Relaxed structures from a DFT study of a Ge dangling bond (backed by two Ge and one Si) near the interface of SiO2 on relaxed Si0.25Ge0.75(001)

They can include metastable forms and reference structures, such as a clean host or a free molecule. Learned potentials proposed many of the starting structures, and made any amorphous part.

A periodic cell (Ge70H3O72Si66, net moment 1 μB), relaxed in HSE06:
211
Lattice="11.2212 0 0 0 11.2212 0 0.0683 0.5976 30.4881" pbc="T T T"
O 10.539 5.563 0.114
O 11.149 0.31 0.371
O 5.401 9.302 0.447
O 3.595 11.122 0.448
Ge 6.695 1.218 0.507
Ge 1.657 7.413 0.489
Si 4.79 4.831 0.735
Si 6.681 6.373 0.744
Si 0.98 1.482 0.809
Si 10.091 10.371 0.834
Si 9.624 4.48 0.906
Si 5.893 8.378 1.711
Si 2.774 0.379 1.815
Ge 5.672 2.951 1.949
Ge 2.903 5.824 1.885
Ge 8.353 0.207 2.03
Ge 0.103 8.644 1.971
Ge 11.066 3.037 2.113
Ge 8.312 5.747 2.341
Ge 4.173 1.603 3.337
Ge 1.463 4.41 3.343
Ge 4.304 7.278 3.284
Ge 7.052 9.826 3.319
Ge 1.59 10.032 3.316
Ge 9.865 7.274 3.429
Ge 9.72 1.602 3.525
Ge 7.011 4.196 3.609
Ge 0.045 0.14 4.749
Si 2.923 8.632 4.748
Ge 5.594 11.309 4.687
Si 2.83 3.01 4.766
Ge 0.034 5.787 4.784
Ge 5.568 5.759 4.796
Si 8.482 8.617 4.828
Si 8.444 2.943 4.997
Ge 1.439 1.599 6.141
Ge 1.479 7.229 6.125
Ge 7.065 7.176 6.148
Ge 7 1.488 6.193
Si 4.178 4.37 6.176
Si 9.864 4.386 6.209
Si 4.236 9.98 6.16
Si 9.861 9.985 6.171
Ge 2.851 0.163 7.549
Ge 5.637 8.6 7.544
Ge 0.031 2.988 7.575
Ge 5.593 2.966 7.552
Ge 2.823 5.777 7.566
Ge 8.462 5.77 7.581
Ge 0.032 8.6 7.56
Ge 8.468 11.347 7.583
Ge 4.208 1.585 9.015
Ge 9.843 1.579 8.997
Ge 7.053 4.337 8.986
Ge 1.442 4.365 9.009
Ge 4.226 7.202 8.978
Ge 9.835 7.203 9.007
Ge 1.458 9.978 9.002
Ge 7.057 9.956 9.003
Si 2.847 3.001 10.403
Si 8.472 2.974 10.384
Ge 11.217 5.745 10.405
Ge 5.613 5.757 10.377
Si 2.86 8.59 10.393
Si 8.437 8.592 10.397
Ge 0.028 11.38 10.416
Ge 5.641 11.382 10.405
Si 9.81 9.965 11.739
Ge 1.466 1.615 11.801
Ge 7.086 1.604 11.789
Si 9.821 4.332 11.777
Si 4.215 4.372 11.768
Ge 1.455 7.161 11.758
Ge 7.031 7.185 11.771
Si 4.24 9.966 11.756
Ge 8.425 5.726 13.144
Ge 11.182 8.548 13.087
Ge 11.242 3.014 13.216
Ge 5.659 3.059 13.158
Ge 2.83 5.721 13.204
Ge 5.587 8.576 13.19
Ge 2.911 11.388 13.152
Ge 8.488 11.369 13.181
Ge 1.394 9.959 14.418
Ge 4.343 1.611 14.577
Ge 9.842 1.605 14.633
Ge 9.836 7.094 14.551
Ge 4.139 7.193 14.64
Ge 7.089 9.925 14.576
Ge 1.449 4.349 14.726
Ge 7.001 4.462 14.682
Si 8.511 8.532 15.929
Si 2.659 8.6 15.922
Ge 0.089 11.353 15.944
Si 2.887 2.877 16.037
Si 8.431 3.022 15.986
Ge 5.761 11.374 15.994
Ge 11.24 5.823 16.131
Ge 5.571 5.922 16.14
Ge 3.772 10.379 17.025
Si 2.047 0.869 17.115
Si 10.313 9.52 17.101
Si 7.217 1.558 17.341
Si 0.828 7.84 17.26
Si 4.269 4.297 17.375
Si 7.069 7.386 17.427
Ge 9.914 4.204 17.483
H 10.934 3.158 17.96
O 8.414 0.914 18.295
O 7.764 6.275 18.376
Si 5.545 2.67 18.536
O 3.309 5.078 18.496
O 6.498 8.538 18.462
H 3.974 10.023 18.495
O 9.892 9.956 18.635
O 1.86 0.825 18.773
O 1.011 7.707 18.908
O 4.362 1.609 18.956
Si 8.89 5.493 19.226
Si 9.01 11.089 19.375
O 0.908 5.224 19.65
Si 2.933 1.594 19.71
Si 2.398 4.632 19.759
O 9.951 6.591 19.79
O 2.293 3.052 19.855
O 6.201 3.179 19.925
Si 0.33 6.701 19.978
Si 6.659 9.158 19.951
O 7.713 10.374 20.034
O 9.97 0.614 20.467
O 8.15 4.812 20.503
O 5.216 9.693 20.484
Si 6.708 4.26 20.989
O 7.148 8.014 21.005
O 5.593 5.427 21.061
O 3.195 1 21.171
O 3 5.135 21.156
O 3.985 7.518 21.276
O 0.673 7.144 21.486
Si 4.233 5.985 21.712
Si 4.429 9.002 21.73
Si 10.57 11.473 21.938
O 3.137 9.84 22.191
O 10.076 9.959 22.173
O 0.959 11.468 22.174
O 6.857 3.491 22.387
Si 2.566 11.353 22.366
Si 6.939 8.008 22.613
O 5.544 8.805 22.915
O 9.918 1.245 23.025
Si 0.508 6.902 23.071
O 6.897 6.497 23.168
O 4.215 5.838 23.32
O 11.031 5.485 23.395
O 8.15 8.701 23.371
Si 9.673 9.15 23.495
O 10.746 7.992 23.714
O 3.104 0.655 23.8
O 1.929 7.003 23.816
Si 6.579 3.05 23.908
O 5.21 2.218 24.059
O 7.735 2.019 24.352
Si 9.344 1.956 24.352
O 9.881 3.453 24.366
Si 3.208 6.306 24.498
Si 10.141 4.995 24.651
Si 7.173 5.926 24.66
O 6.564 4.424 24.786
O 8.772 5.83 24.831
O 9.683 10.066 24.787
Si 4.091 1.379 24.864
O 2.799 5.009 25.35
O 3.935 7.379 25.455
O 9.817 1.214 25.71
O 3.207 2.442 25.686
O 6.528 6.986 25.714
O 4.756 11.573 25.941
O 10.962 5.155 26.023
Si 10.233 10.906 26.006
O 0.624 10.775 26.12
Si 3.219 3.874 26.406
Si 5.196 7.589 26.447
O 5.226 9.156 26.871
O 4.645 4.195 27.086
Si 4.516 10.582 27.215
O 9.587 10.299 27.36
O 2.911 10.428 27.381
Si 1.43 11.019 27.507
O 2.178 3.836 27.613
Si 10.72 5.066 27.607
O 1.334 1.369 27.817
O 5.022 6.71 27.794
O 9.215 5.556 27.968
O 10.94 3.542 28.149
Si 5.233 5.162 28.231
O 0.565 6.079 28.296
Si 1.176 2.859 28.387
O 6.787 4.733 28.362
O 5.048 11.171 28.648
Si 10.303 9.75 28.7
O 0.642 10.219 28.673
O 10.338 8.153 28.87
Si 8.061 5.402 29.084
Si 0.158 7.071 29.513
O 4.511 4.986 29.666
O 7.53 6.803 29.753
O 1.561 2.838 29.948
O 9.505 10.387 29.943
O 8.657 4.444 30.269
Si 5.116 11.346 30.283
H 2.729 9.024 30.427

A periodic cell (Ge70H3O72Si66, charge -1), relaxed in HSE06:
211
Lattice="11.2212 0 0 0 11.2212 0 0.0683 0.5976 30.4881" pbc="T T T"
Ge 6.862 1.324 0.106
O 10.586 5.582 0.142
O 11.144 0.294 0.39
Ge 1.685 7.427 0.517
O 5.376 9.294 0.463
O 3.595 11.115 0.459
Si 0.973 1.469 0.817
Si 4.825 4.791 0.761
Si 6.684 6.382 0.76
Si 9.645 4.503 0.913
Si 10.057 10.381 0.867
Si 5.892 8.389 1.718
Si 2.788 0.385 1.815
Ge 5.746 2.84 1.842
Ge 8.258 0.253 1.939
Ge 2.926 5.809 1.889
Ge 0.099 8.649 1.982
Ge 11.056 3.027 2.119
Ge 8.312 5.742 2.353
Ge 4.203 1.632 3.31
Ge 1.465 4.401 3.337
Ge 4.311 7.273 3.29
Ge 7.076 9.849 3.303
Ge 1.593 10.039 3.316
Ge 9.866 7.271 3.436
Ge 9.679 1.566 3.486
Ge 6.984 4.152 3.56
Ge 0.031 0.142 4.731
Si 2.923 8.63 4.745
Ge 5.59 11.308 4.664
Si 2.84 3.002 4.753
Ge 5.578 5.736 4.776
Ge 0.034 5.778 4.781
Si 8.475 8.621 4.821
Si 8.438 2.936 4.969
Ge 1.436 1.596 6.123
Ge 1.479 7.225 6.119
Ge 7.066 7.165 6.132
Si 4.24 9.982 6.149
Ge 6.998 1.484 6.175
Si 4.179 4.366 6.167
Si 9.857 4.372 6.194
Si 9.86 9.982 6.163
Ge 2.848 0.159 7.535
Ge 5.594 2.959 7.542
Ge 5.637 8.593 7.529
Ge 0.029 2.982 7.563
Ge 2.826 5.774 7.559
Ge 8.461 5.762 7.569
Ge 0.031 8.596 7.553
Ge 8.465 11.346 7.572
Ge 4.205 1.581 9.004
Ge 9.841 1.576 8.988
Ge 7.053 4.331 8.978
Ge 1.439 4.36 8.998
Ge 4.226 7.2 8.97
Ge 9.832 7.196 8.997
Ge 1.458 9.974 8.993
Ge 7.057 9.95 8.991
Si 2.846 2.997 10.395
Si 8.471 2.97 10.38
Ge 11.216 5.74 10.397
Ge 5.612 5.753 10.368
Si 2.86 8.587 10.387
Si 8.436 8.587 10.389
Ge 0.026 11.375 10.408
Ge 5.639 11.376 10.394
Si 9.809 9.961 11.733
Ge 1.464 1.611 11.793
Ge 7.083 1.598 11.782
Si 9.82 4.33 11.772
Si 4.214 4.37 11.761
Ge 1.453 7.157 11.751
Ge 7.029 7.181 11.765
Si 4.24 9.963 11.751
Ge 8.424 5.724 13.14
Ge 11.182 8.545 13.082
Ge 2.909 11.385 13.148
Ge 11.241 3.011 13.211
Ge 5.657 3.054 13.152
Ge 2.828 5.718 13.198
Ge 5.587 8.573 13.185
Ge 8.486 11.365 13.176
Ge 1.393 9.957 14.415
Ge 9.834 7.094 14.549
Ge 4.341 1.608 14.574
Ge 9.841 1.601 14.628
Ge 4.136 7.191 14.635
Ge 7.088 9.921 14.575
Ge 1.447 4.346 14.721
Ge 6.999 4.458 14.677
Si 8.511 8.531 15.931
Si 2.657 8.597 15.921
Ge 0.089 11.352 15.943
Si 2.885 2.875 16.035
Si 8.428 3.017 15.983
Ge 5.761 11.371 15.993
Ge 11.239 5.822 16.128
Ge 5.569 5.92 16.136
Ge 3.77 10.377 17.024
Si 2.046 0.868 17.117
Si 10.313 9.522 17.104
Si 7.216 1.556 17.343
Si 0.826 7.838 17.259
Si 4.266 4.296 17.371
Si 7.066 7.385 17.424
Ge 9.909 4.204 17.479
H 10.928 3.16 17.964
O 8.408 0.917 18.309
O 7.757 6.274 18.378
Si 5.544 2.672 18.533
O 3.303 5.076 18.494
O 6.497 8.539 18.462
H 3.97 10.021 18.496
O 9.897 9.963 18.64
O 1.861 0.825 18.777
O 1.009 7.706 18.91
O 4.362 1.611 18.961
Si 8.886 5.492 19.222
Si 9.011 11.09 19.384
Si 2.933 1.595 19.714
O 0.903 5.223 19.652
Si 2.394 4.633 19.758
O 9.946 6.592 19.785
O 2.292 3.053 19.861
O 6.203 3.182 19.92
Si 0.324 6.7 19.977
Si 6.66 9.154 19.952
O 7.718 10.366 20.041
O 9.968 0.616 20.48
O 8.148 4.815 20.504
O 5.218 9.692 20.486
Si 6.705 4.262 20.988
O 7.144 8.005 21.002
O 5.587 5.426 21.056
O 3.198 1.003 21.176
O 2.995 5.142 21.153
O 3.986 7.521 21.286
O 0.661 7.146 21.486
Si 4.23 5.984 21.716
Si 4.434 9.005 21.736
Si 10.575 11.482 21.952
O 3.144 9.846 22.197
O 10.077 9.972 22.191
O 0.965 11.471 22.176
O 6.852 3.492 22.384
Si 2.572 11.359 22.377
Si 6.941 7.999 22.612
O 5.553 8.808 22.915
O 9.935 1.263 23.037
Si 0.503 6.901 23.073
O 6.891 6.49 23.166
O 4.212 5.826 23.32
O 11.01 5.491 23.39
O 8.161 8.682 23.36
Si 9.674 9.152 23.509
O 10.76 8.005 23.722
O 3.108 0.661 23.808
O 1.929 6.988 23.806
Si 6.579 3.051 23.908
O 5.218 2.208 24.052
O 7.746 2.031 24.344
Si 9.353 1.963 24.371
O 9.901 3.456 24.406
Si 3.207 6.303 24.501
Si 10.142 5.007 24.667
Si 7.164 5.926 24.666
O 6.556 4.423 24.784
O 8.762 5.828 24.832
O 9.654 10.062 24.802
Si 4.101 1.381 24.878
O 2.803 5.014 25.363
O 3.933 7.392 25.435
O 9.804 1.205 25.724
O 3.221 2.457 25.684
O 6.518 6.991 25.707
O 10.975 5.207 26.023
Si 10.218 10.896 26.024
O 4.766 11.582 25.952
O 0.609 10.765 26.113
Si 3.233 3.881 26.423
Si 5.185 7.602 26.443
O 5.22 9.166 26.852
O 4.66 4.207 27.091
Si 4.514 10.59 27.236
O 2.902 10.437 27.343
O 9.585 10.288 27.378
Si 1.425 11.027 27.495
O 2.191 3.834 27.626
Si 10.734 5.1 27.612
O 1.317 1.383 27.778
O 4.997 6.723 27.783
O 9.235 5.609 27.96
O 10.942 3.565 28.122
Si 5.245 5.183 28.238
O 6.811 4.8 28.328
O 0.594 6.088 28.311
Si 1.167 2.862 28.381
Si 10.314 9.752 28.722
O 0.647 10.239 28.673
O 5.024 11.146 28.667
O 10.373 8.155 28.875
Si 8.077 5.453 29.079
Si 0.198 7.085 29.533
O 4.534 5.003 29.671
O 7.532 6.842 29.759
O 1.535 2.819 29.94
O 9.511 10.372 29.961
O 8.694 4.502 30.249
Si 5.165 11.387 30.324
H 2.753 9.046 30.466

A periodic cell (Ge140H7O144Si132, charge +1), relaxed in HSE06:
423
Lattice="11.2212 11.2212 0 -11.2212 11.2212 0 0.0683 0.5976 30.4881" pbc="T T T"
O -0.649 5.575 0.109
O -0.722 16.772 0.085
O -0.08 0.312 0.354
O -5.818 9.303 0.447
O -7.641 11.112 0.431
O -0.086 11.54 0.371
Ge 1.659 7.435 0.469
O 5.392 9.287 0.452
O 3.592 11.099 0.464
Ge 6.679 12.39 0.486
Ge 1.643 18.61 0.475
Si 4.752 4.87 0.707
Si -4.534 6.37 0.731
Si 4.795 16.037 0.718
Si -4.537 17.589 0.738
Si 0.967 1.486 0.796
Si -1.116 10.356 0.815
Si 10.087 10.367 0.813
Ge -4.647 12.367 0.818
Si 0.99 12.697 0.808
Si -1.584 4.5 0.886
Si -1.605 15.682 0.901
Si -5.339 8.356 1.712
Si 5.893 8.37 1.716
Si -8.476 11.581 1.805
Si 2.773 11.591 1.824
Ge 2.877 5.838 1.88
Ge 5.674 14.15 1.92
Ge 2.904 17.029 1.866
Ge 0.096 19.856 1.949
Ge 0.106 8.64 1.97
Ge 8.346 11.408 2.016
Ge -5.576 14.272 2.002
Ge -0.169 3.037 2.098
Ge -2.806 11.419 2.087
Ge -0.138 14.265 2.101
Ge -2.903 5.75 2.325
Ge -2.902 16.97 2.331
Ge 1.451 4.402 3.326
Ge -6.937 7.269 3.276
Ge 4.293 7.279 3.276
Ge -4.191 9.803 3.328
Ge 7.065 9.819 3.316
Ge -9.644 10.011 3.309
Ge 1.591 10.026 3.316
Ge -7.059 12.777 3.333
Ge 4.174 12.833 3.327
Ge 1.47 15.63 3.341
Ge -1.36 7.271 3.42
Ge -1.358 18.499 3.424
Ge -1.518 1.602 3.504
Ge -1.466 12.855 3.551
Ge 7.017 15.408 3.578
Ge -4.187 15.456 3.647
Ge 0.04 0.145 4.729
Si -8.308 8.624 4.749
Ge -5.621 11.301 4.709
Ge 5.597 11.31 4.679
Si 2.835 3.024 4.757
Ge -5.647 5.755 4.773
Ge 0.035 5.786 4.779
Ge 5.562 5.789 4.809
Si -2.725 8.615 4.835
Si 2.917 8.627 4.755
Si 8.482 8.617 4.831
Ge 0.065 11.362 4.76
Si 2.838 14.231 4.765
Ge 0.035 17.01 4.777
Si -2.782 2.94 4.986
Si -2.772 14.167 5.016
Ge 1.445 1.59 6.125
Ge -4.162 7.171 6.14
Ge 1.478 7.225 6.126
Ge 1.453 12.825 6.148
Ge 1.475 18.447 6.128
Si -1.359 4.381 6.194
Si 4.184 4.376 6.172
Ge 7.07 7.187 6.163
Si -6.993 9.969 6.162
Si -1.35 9.991 6.17
Si 4.239 9.983 6.151
Si 9.868 9.988 6.162
Ge -4.216 12.711 6.207
Ge 6.999 12.708 6.188
Si -1.349 15.614 6.214
Si 4.185 15.597 6.166
Ge -5.585 8.595 7.546
Ge 5.634 8.611 7.55
Ge 5.594 14.191 7.548
Ge 0.038 2.991 7.564
Ge -2.753 5.768 7.576
Ge 2.824 5.776 7.569
Ge 0.034 8.6 7.565
Ge -2.745 11.341 7.59
Ge 8.474 11.347 7.576
Ge -8.369 11.381 7.551
Ge 2.86 11.381 7.554
Ge -5.631 14.192 7.558
Ge 0.037 14.21 7.579
Ge -2.756 16.992 7.589
Ge 2.829 16.996 7.564
Ge 0.03 19.825 7.562
Ge -1.373 1.58 8.987
Ge 1.445 4.361 9.005
Ge -6.996 7.199 8.978
Ge -1.387 7.202 9.005
Ge 4.227 7.203 8.976
Ge -9.764 9.975 9.003
Ge -4.161 9.95 9.001
Ge 1.463 9.976 9.002
Ge 7.065 9.96 9.001
Ge -7.015 12.808 9.015
Ge -1.375 12.804 8.997
Ge 4.212 12.812 9.014
Ge -4.163 15.558 8.99
Ge 1.449 15.586 9.009
Ge 7.056 15.557 8.981
Ge -1.385 18.429 9.011
Si -2.744 2.973 10.383
Ge 0.001 5.745 10.403
Si -8.361 8.587 10.396
Si -2.785 8.587 10.403
Si 2.86 8.586 10.397
Ge -5.573 11.384 10.402
Ge 0.033 11.381 10.415
Ge 5.651 11.389 10.402
Si -8.376 14.219 10.409
Si -2.748 14.191 10.392
Si 2.848 14.22 10.409
Ge -5.606 16.982 10.378
Ge 0.003 16.968 10.404
Ge 5.617 16.979 10.376
Si -2.786 19.814 10.403
Ge 0.031 22.605 10.414
Si -6.976 9.967 11.748
Si -1.408 9.967 11.736
Si 4.247 9.969 11.746
Si -1.408 21.191 11.737
Si -1.394 4.333 11.774
Ge -4.191 7.182 11.776
Ge 1.457 7.157 11.761
Ge -9.76 12.836 11.805
Ge -4.135 12.822 11.795
Ge 1.463 12.837 11.804
Ge 7.091 12.825 11.792
Si -7.004 15.596 11.765
Si -1.394 15.556 11.775
Si 4.22 15.595 11.766
Ge -4.191 18.406 11.775
Ge 1.458 18.379 11.762
Ge -2.793 5.723 13.146
Ge -0.036 8.549 13.086
Ge -8.306 11.387 13.148
Ge 2.916 11.387 13.146
Ge -2.794 16.946 13.146
Ge -0.036 19.772 13.087
Ge 0.02 3.016 13.224
Ge 2.832 5.717 13.21
Ge -5.636 8.58 13.191
Ge 5.586 8.581 13.19
Ge -2.729 11.365 13.185
Ge 8.494 11.368 13.186
Ge 0.02 14.237 13.223
Ge -5.563 14.282 13.162
Ge 5.661 14.283 13.162
Ge 2.834 16.939 13.209
Ge 1.401 9.961 14.413
Ge 1.401 21.182 14.414
Ge -1.381 7.092 14.548
Ge -1.382 18.315 14.547
Ge 4.134 7.202 14.637
Ge -4.128 9.919 14.576
Ge 7.094 9.92 14.575
Ge -6.878 12.829 14.575
Ge -1.376 12.823 14.637
Ge 4.346 12.829 14.573
Ge 9.845 12.824 14.64
Ge 4.135 18.422 14.639
Ge 1.452 4.346 14.73
Ge 1.454 15.568 14.729
Ge -4.219 15.684 14.683
Ge 7.005 15.684 14.684
Si -2.709 8.523 15.93
Si 2.656 8.607 15.925
Ge 0.099 11.347 15.941
Si -2.71 19.745 15.931
Si 2.657 19.828 15.927
Ge 0.098 22.567 15.943
Ge -5.458 11.369 15.99
Ge 5.763 11.369 15.989
Si -8.325 14.098 16.039
Si 2.899 14.098 16.037
Si -2.791 14.242 15.99
Si 8.431 14.244 15.992
Ge 0.013 5.819 16.134
Ge 5.567 5.93 16.139
Ge 0.014 17.041 16.131
Ge 5.569 17.15 16.139
Ge -7.446 10.383 17.028
Ge 3.776 10.383 17.027
Si -0.908 9.518 17.097
Si -9.168 12.092 17.114
Si 2.054 12.093 17.114
Si -0.908 20.738 17.099
Si 0.822 7.838 17.256
Si -4.008 12.779 17.34
Si 7.215 12.778 17.338
Si 0.823 19.058 17.257
Si -4.155 7.385 17.428
Si 7.065 7.387 17.429
Si -6.95 15.525 17.377
Si 4.275 15.522 17.378
Ge -1.308 4.205 17.493
Ge -1.308 15.425 17.486
H -0.286 3.162 17.967
H -0.287 14.381 17.962
O -2.809 12.139 18.293
O 8.417 12.139 18.287
O -3.463 6.272 18.378
O -3.466 17.491 18.375
O 3.304 5.078 18.495
O -4.722 8.543 18.459
O 6.5 8.542 18.462
H -7.246 10.029 18.498
H 3.975 10.028 18.497
Si -5.677 13.895 18.535
Si 5.547 13.892 18.537
O 3.306 16.299 18.493
O -1.332 9.957 18.628
O -1.334 21.176 18.63
O -9.362 12.044 18.77
O 1.86 12.047 18.77
O 1.009 7.714 18.905
O 1.011 18.932 18.906
O -6.866 12.841 18.953
O 4.359 12.837 18.957
Si -2.334 5.499 19.23
Si -2.333 16.718 19.223
Si -2.212 11.09 19.37
Si 9.008 11.092 19.369
O 0.903 16.447 19.639
O 0.907 5.234 19.655
Si -8.295 12.82 19.708
Si 2.929 12.818 19.71
O 2.279 3.054 19.85
Si 2.393 4.633 19.759
O -1.273 6.599 19.788
Si 2.392 15.855 19.755
O -1.273 17.819 19.781
Si -4.561 9.16 19.949
O 2.287 14.275 19.854
O -5.017 14.402 19.922
O 6.213 14.396 19.922
Si 0.327 6.711 19.977
Si 6.659 9.165 19.951
O -3.508 10.376 20.032
O 7.708 10.384 20.029
Si 0.327 17.923 19.971
O -3.072 4.82 20.51
O -6.005 9.695 20.481
O 5.213 9.695 20.483
O -1.25 11.834 20.46
O 9.973 11.838 20.457
O -3.066 16.035 20.503
O -4.074 8.014 21.001
O 7.152 8.025 21.006
Si -4.511 15.485 20.985
Si 6.709 15.479 20.99
O 5.585 16.637 21.062
O -5.623 16.655 21.055
O 3.005 5.127 21.156
O -8.03 12.225 21.169
O 3.189 12.222 21.171
O 2.99 16.362 21.152
O 3.979 7.518 21.267
O 3.99 18.74 21.275
O 0.672 7.162 21.484
O 0.673 18.359 21.481
Si 4.235 5.986 21.705
Si -6.79 9.004 21.727
Si 4.422 9.001 21.724
Si 4.228 17.205 21.71
Si -0.655 11.469 21.932
Si 10.568 11.471 21.928
O -8.084 9.84 22.186
O 3.13 9.839 22.186
O -1.151 9.956 22.166
O -10.265 11.465 22.17
O 0.953 11.467 22.175
O -1.148 21.177 22.156
Si -8.658 11.352 22.358
Si 2.56 11.352 22.363
O -4.367 14.717 22.384
O 6.858 14.708 22.387
Si -4.284 8.005 22.608
Si 6.935 8.018 22.613
O -5.673 8.811 22.912
O 5.532 8.8 22.913
O -1.316 12.458 23.017
O 9.912 12.463 23.013
Si 0.511 6.913 23.067
Si 0.502 18.119 23.065
O -4.337 6.495 23.163
O -4.312 17.727 23.165
O 4.224 5.842 23.314
O 4.202 17.059 23.318
O -0.198 5.498 23.38
O -3.065 8.681 23.37
O 8.134 8.73 23.377
O -0.179 16.695 23.398
Si -1.549 9.149 23.492
Si -1.554 20.373 23.481
O -0.461 8.007 23.724
O -0.502 19.196 23.695
O 1.933 6.999 23.811
O -8.119 11.875 23.794
O 3.099 11.873 23.799
O 1.918 18.239 23.818
Si -4.647 14.277 23.903
Si 6.58 14.268 23.908
O 5.215 13.428 24.059
O -6.027 13.464 24.058
O -1.333 3.456 24.347
O -3.505 13.227 24.346
Si -1.896 13.174 24.338
Si 9.349 13.181 24.341
O -1.375 14.676 24.337
O 7.74 13.244 24.358
Si 3.211 6.3 24.488
Si 3.198 17.54 24.493
Si -1.083 4.999 24.633
Si -1.084 16.208 24.641
Si -4.054 5.923 24.654
Si -4.038 17.152 24.655
O -2.456 5.827 24.823
O -1.554 10.073 24.78
O -4.645 15.649 24.785
O 6.557 15.644 24.785
O -2.441 17.062 24.834
O -1.508 21.293 24.769
Si -7.136 12.606 24.852
Si 4.086 12.6 24.859
O 2.8 4.995 25.331
O 2.791 16.25 25.359
O 3.932 18.619 25.443
O 3.934 7.362 25.462
O -4.697 6.984 25.711
O 6.534 6.985 25.712
O -1.413 12.445 25.702
O 9.835 12.443 25.698
O -8.028 13.646 25.695
O 3.205 13.674 25.671
O -6.457 11.579 25.927
O 4.737 11.572 25.946
O -0.257 5.158 26.006
Si -1.001 10.915 25.995
Si 10.251 10.914 25.989
O -0.269 16.331 26.022
O 0.61 10.777 26.117
O 0.643 22.004 26.115
Si 3.21 3.867 26.395
Si -6.029 7.595 26.435
Si 5.2 7.581 26.443
Si 3.218 15.103 26.398
O 5.222 9.147 26.869
O -5.994 9.163 26.871
O -6.583 15.405 27.078
O 4.648 15.42 27.074
Si -6.698 10.591 27.196
Si 4.502 10.569 27.209
O 9.6 10.303 27.341
O -1.651 10.311 27.353
O 2.898 10.398 27.374
O -8.296 10.457 27.404
Si -9.789 11.029 27.508
Si 1.426 11.01 27.498
O 2.171 3.842 27.606
Si -0.499 5.085 27.588
O 2.183 15.054 27.612
Si -0.509 16.251 27.603
O 5.039 6.699 27.795
O -9.906 12.597 27.828
O 1.359 12.581 27.816
O 5.007 17.942 27.785
O -2 5.589 27.949
O -2.019 16.725 27.974
O -0.287 3.566 28.151
O -0.275 14.735 28.161
Si -5.997 16.369 28.223
Si 5.232 16.393 28.213
O 0.569 6.102 28.272
O 6.792 15.985 28.343
O 0.548 17.28 28.284
Si 1.166 2.872 28.383
Si 1.192 14.068 28.386
O -4.454 15.909 28.389
O -6.142 11.191 28.634
O 5.027 11.153 28.648
Si -0.933 9.756 28.686
O 0.627 10.224 28.67
Si -0.914 20.966 28.678
O 0.648 21.432 28.666
O -0.888 19.367 28.845
O -0.898 8.161 28.867
Si -3.157 5.437 29.06
Si -3.171 16.585 29.09
Si 0.162 7.088 29.491
Si 0.138 18.277 29.492
O 4.515 16.206 29.65
O -3.691 6.833 29.737
H 7.435 13.543 29.731
O -6.734 16.2 29.657
O -3.692 17.994 29.751
O 1.558 2.849 29.944
O -1.731 10.397 29.934
O 9.506 10.379 29.923
O 1.577 14.045 29.948
O -2.555 4.486 30.248
Si -6.145 11.309 30.259
Si 5.105 11.326 30.28
O -2.591 15.622 30.288
H 2.741 9.046 30.43
H 2.714 20.215 30.4
